Relaxed structures: Pm-3m TbHg(100) on Fm-3m CdO(100)

4 cells of TbHg(100) on 5 of CdO(100), with [001] along [01-3]; the film is strained by +0.7% and +0.7% in the plane and −0.8% along its normal. The learned potential PET-MAD placed the film on the substrate, for up to three pairs of terminations. DFT then relaxed up to 6 Å on each side of the interface, with the rest of the substrate held and the rest of the film rigid, and the same atoms of each slab alone.

The interface (50 Cd, 16 Hg, 50 O and 16 Tb atoms), relaxed in r2SCAN+rVV10:
132
Lattice="3.3274 6.6548 0 -6.6548 3.3274 0 0 0 50.4" pbc="T T F"
Cd -1.663 1.662 7.084
O -3.328 3.326 7.077
O 0 3.326 7.077
Cd -4.99 4.989 7.084
Cd -1.663 4.989 7.084
Cd 1.665 4.989 7.084
O -3.328 6.654 7.077
O 0 6.654 7.077
O 3.327 6.654 7.077
Cd -1.663 8.317 7.084
O -1.668 1.662 9.421
Cd -3.33 3.325 9.408
Cd -0.003 3.325 9.408
O -4.995 4.989 9.421
O -1.668 4.989 9.421
O 1.66 4.989 9.421
Cd -3.33 6.653 9.408
Cd -0.003 6.653 9.408
Cd 3.325 6.653 9.408
O -1.668 8.317 9.421
O 0 0 11.748
Cd -1.664 1.664 11.748
O -3.327 3.327 11.748
O 0 3.327 11.748
Cd -4.991 4.991 11.748
Cd -1.664 4.991 11.748
Cd 1.664 4.991 11.748
O -3.327 6.655 11.748
O 0 6.655 11.748
Cd -1.664 8.319 11.748
Cd 0 0 14.101
O -1.664 1.664 14.101
Cd -3.327 3.327 14.101
Cd 0 3.327 14.101
O -4.991 4.991 14.101
O -1.664 4.991 14.101
O 1.664 4.991 14.101
Cd -3.327 6.655 14.101
Cd 0 6.655 14.101
O -1.664 8.319 14.101
O 0 0 16.454
Cd -1.664 1.664 16.454
O -3.327 3.327 16.454
O 0 3.327 16.454
Cd -4.991 4.991 16.454
Cd -1.664 4.991 16.454
Cd 1.664 4.991 16.454
O -3.327 6.655 16.454
O 0 6.655 16.454
Cd -1.664 8.319 16.454
Cd 0 0 18.807
O -1.664 1.664 18.807
Cd -3.327 3.327 18.807
Cd 0 3.327 18.807
O -4.991 4.991 18.807
O -1.664 4.991 18.807
O 1.664 4.991 18.807
Cd -3.327 6.655 18.807
Cd 0 6.655 18.807
O -1.664 8.319 18.807
O 0 0 21.16
Cd -1.664 1.664 21.16
O -3.327 3.327 21.16
O 0 3.327 21.16
Cd -4.991 4.991 21.16
Cd -1.664 4.991 21.16
Cd 1.664 4.991 21.16
O -3.327 6.655 21.16
O 0 6.655 21.16
Cd -1.664 8.319 21.16
Cd 0 0 23.513
O -1.664 1.664 23.513
Cd -3.327 3.327 23.513
Cd 0 3.327 23.513
O -4.991 4.991 23.513
O -1.664 4.991 23.513
O 1.664 4.991 23.513
Cd -3.327 6.655 23.513
Cd 0 6.655 23.513
O -1.664 8.319 23.513
Cd -1.691 1.709 25.817
O -3.398 3.363 25.795
Cd -5.001 5.041 25.809
Cd -1.718 8.299 25.802
Cd -1.684 4.976 25.89
Cd 1.689 5.022 25.867
O -0.066 6.645 25.871
O 3.316 6.65 25.871
O 0.06 3.397 25.954
O -3.321 6.673 26.08
O -1.915 1.843 28.049
Cd -3.65 3.279 28.021
Cd 0.035 6.647 28.111
Cd 0.085 0.375 28.151
Cd 0.14 3.232 28.25
O -1.587 4.899 28.347
O 1.859 5.43 28.407
Cd -3.411 6.579 28.423
O -1.597 7.982 28.77
O -3.75 3.576 30.321
Tb -1.75 4.296 30.399
Tb 2.036 5.415 30.515
Tb -5.327 5.058 30.758
Tb -0.926 8.151 30.785
Hg -1.479 1.544 32.361
Hg -3.233 6.6 32.516
Hg -0.065 5.207 32.7
Hg -5.176 3.292 33.123
Tb 0.792 2.661 34.337
Tb -2.543 4.12 34.38
Tb 2.402 5.813 34.494
Tb -0.839 7.46 34.503
Hg -1.725 1.679 36.327
Hg -5.052 3.343 36.327
Hg -0.061 5.007 36.327
Hg -3.388 6.67 36.327
Tb 0.771 2.511 38.159
Tb -2.557 4.175 38.159
Tb 2.435 5.839 38.159
Tb -0.893 7.502 38.159
Hg -1.724 1.686 39.98
Hg -5.052 3.349 39.98
Hg -0.061 5.013 39.98
Hg -3.388 6.677 39.98
Tb 0.77 2.506 41.852
Tb -2.557 4.17 41.852
Tb 2.434 5.834 41.852
Tb -0.893 7.497 41.852
Hg -1.727 1.671 43.479
Hg -5.054 3.335 43.479
Hg -0.063 4.999 43.479
Hg -3.391 6.663 43.479

The strained slab of Pm-3m TbHg(100) alone (16 Hg and 16 Tb atoms), relaxed in r2SCAN+rVV10:
32
Lattice="3.3274 6.6548 0 -6.6548 3.3274 0 0 0 25.6" pbc="T T F"
Tb 0.814 2.544 6.536
Tb -2.514 4.207 6.536
Tb 2.477 5.871 6.536
Tb -0.85 7.535 6.536
Hg -1.682 1.712 8.039
Hg -5.01 3.376 8.039
Hg -0.018 5.04 8.039
Hg -3.346 6.703 8.039
Tb 0.813 2.541 10.104
Tb -2.515 4.205 10.104
Tb 2.476 5.869 10.104
Tb -0.851 7.533 10.104
Hg -1.683 1.71 11.921
Hg -5.011 3.373 11.921
Hg -0.02 5.037 11.921
Hg -3.347 6.701 11.921
Tb 0.812 2.542 13.754
Tb -2.515 4.205 13.754
Tb 2.476 5.869 13.754
Tb -0.852 7.533 13.754
Hg -1.683 1.716 15.575
Hg -5.011 3.38 15.575
Hg -0.019 5.043 15.575
Hg -3.347 6.707 15.575
Tb 0.812 2.537 17.446
Tb -2.516 4.2 17.446
Tb 2.475 5.864 17.446
Tb -0.852 7.528 17.446
Hg -1.686 1.702 19.073
Hg -5.013 3.366 19.073
Hg -0.022 5.029 19.073
Hg -3.349 6.693 19.073
